Relaxed structures: Pnma Ca2Ge(100) on Imm2 SrSi6N8(100)

1 cell of Ca2Ge(100) on 1 of SrSi6N8(100), with [010] along [001]; the film is strained by +3.0% and −0.3% in the plane and −1.1% along its normal. The learned potential PET-MAD placed the film on the substrate, for up to three pairs of terminations. DFT then relaxed up to 6 Å on each side of the interface, with the rest of the substrate held and the rest of the film rigid, and the same atoms of each slab alone.

The interface (24 Ca, 12 Ge, 40 N, 30 Si and 5 Sr atoms), relaxed in r2SCAN+rVV10:
111
Lattice="4.8067 0 0 0 9.2684 0 0 0 56" pbc="T T F"
N 0.351 4.637 7.069
N 3.149 2.546 7.888
Si 4.588 3.321 7.862
Si 4.583 5.946 7.868
N 3.149 6.727 7.888
Si 2.374 3.364 9.164
Si 2.373 5.908 9.164
N 0.699 2.849 9.25
N 0.699 6.42 9.254
Sr 4.745 9.264 9.527
N 3.056 2.812 10.708
N 3.057 6.452 10.71
Si 4.763 3.138 10.856
Si 4.765 6.125 10.858
N 2.616 9.266 10.888
N 0.305 4.631 11.512
Si 2.351 1.507 11.604
Si 2.351 7.758 11.604
N 0.641 1.814 11.76
N 0.641 7.451 11.763
Si 4.715 1.177 13.198
N 3.054 1.702 13.198
Sr 2.403 4.634 13.198
N 3.054 7.567 13.198
Si 4.715 8.091 13.198
N 0.646 1.829 14.629
N 0.646 7.439 14.629
Si 2.349 1.487 14.798
N 0.268 4.634 14.836
Si 2.349 7.781 14.798
N 2.671 0 15.492
Si 4.753 3.147 15.53
Si 4.753 6.121 15.53
N 3.05 2.805 15.698
N 3.05 6.463 15.698
Sr 0 0 17.13
N 0.65 2.933 17.13
Si 2.312 3.457 17.13
Si 2.312 5.812 17.13
N 0.65 6.336 17.13
N 3.05 2.805 18.561
N 3.05 6.463 18.561
Si 4.753 3.147 18.73
Si 4.753 6.121 18.73
N 2.671 0 18.767
N 0.268 4.634 19.424
Si 2.349 1.487 19.461
Si 2.349 7.781 19.461
N 0.646 1.829 19.63
N 0.646 7.439 19.63
Si 4.715 1.177 21.061
N 3.054 1.702 21.061
Sr 2.403 4.634 21.061
N 3.054 7.567 21.061
Si 4.715 8.091 21.061
N 0.645 1.851 22.473
N 0.633 7.476 22.525
Si 2.351 1.515 22.646
N 0.269 4.692 22.716
Si 2.35 7.776 22.67
N 2.632 0.02 23.361
Si 4.754 3.19 23.376
N 3.058 2.825 23.515
Si 4.749 6.156 23.479
N 3.045 6.499 23.602
Sr 0.127 0.068 24.659
N 0.657 2.913 24.937
Si 2.317 3.459 24.963
Si 2.295 5.8 25.034
N 0.649 6.397 25.09
N 3.061 2.796 26.394
N 3.044 6.24 26.467
Si 4.797 3.012 26.579
Si 4.713 6.094 26.764
Ge 1.853 1.441 27.297
N 0.309 4.515 27.306
Ca 2.415 8.019 27.639
Ca 2.514 4.463 28.147
Ge 0.05 7.425 29.032
Ca 4.681 1.266 29.483
Ca 0.008 4.995 30.839
Ca 2.372 8.026 31.114
Ca 2.402 2.538 32.031
Ge 4.793 0.744 32.654
Ge 2.39 5.466 32.89
Ca 4.792 7.134 33.6
Ca 4.793 3.485 34.633
Ca 2.393 0.158 34.911
Ca 2.39 5.776 35.944
Ge 4.793 7.439 36.646
Ge 2.391 2.808 36.661
Ca 4.796 1.138 37.366
Ca 4.795 4.788 38.4
Ca 2.388 8.115 38.675
Ca 2.391 2.496 39.709
Ge 4.795 0.834 40.421
Ge 2.39 5.466 40.424
Ca 4.792 7.134 41.133
Ca 4.793 3.485 42.167
Ca 2.393 0.158 42.444
Ca 2.39 5.776 43.477
Ge 2.391 2.808 44.194
Ge 4.793 7.439 44.18
Ca 4.796 1.125 44.852
Ca 4.796 4.778 45.939
Ca 2.391 8.11 46.293
Ca 2.394 2.313 47.183
Ge 4.798 0.787 47.839
Ge 2.385 5.322 48.239
Ca 4.785 7.285 48.846
Ca 4.791 3.565 49.355

The strained slab of Pnma Ca2Ge(100) alone (24 Ca and 12 Ge atoms), relaxed in r2SCAN+rVV10:
36
Lattice="4.8067 0 0 0 9.2684 0 0 0 35.84" pbc="T T F"
Ca 2.371 9.182 7.096
Ca 2.371 5.473 7.579
Ge 4.774 7.443 8.239
Ge 2.371 2.701 8.626
Ca 4.775 1.176 9.259
Ca 4.776 4.671 10.134
Ca 2.373 7.984 10.518
Ca 2.372 2.386 11.598
Ge 4.776 0.674 12.299
Ge 2.373 5.342 12.259
Ca 4.775 7.011 12.968
Ca 4.776 3.362 14.002
Ca 2.376 0.035 14.28
Ca 2.373 5.652 15.312
Ge 2.374 2.685 16.03
Ge 4.776 7.316 16.015
Ca 4.779 1.014 16.735
Ca 4.778 4.665 17.769
Ca 2.371 7.991 18.044
Ca 2.374 2.372 19.078
Ge 4.777 0.711 19.79
Ge 2.373 5.342 19.792
Ca 4.775 7.011 20.502
Ca 4.776 3.362 21.535
Ca 2.376 0.035 21.813
Ca 2.373 5.652 22.846
Ge 4.776 7.316 23.548
Ge 2.374 2.685 23.563
Ca 4.779 1.002 24.221
Ca 4.779 4.654 25.308
Ca 2.374 7.986 25.661
Ca 2.377 2.19 26.552
Ge 4.781 0.663 27.207
Ge 2.368 5.199 27.608
Ca 4.768 7.162 28.215
Ca 4.774 3.442 28.724
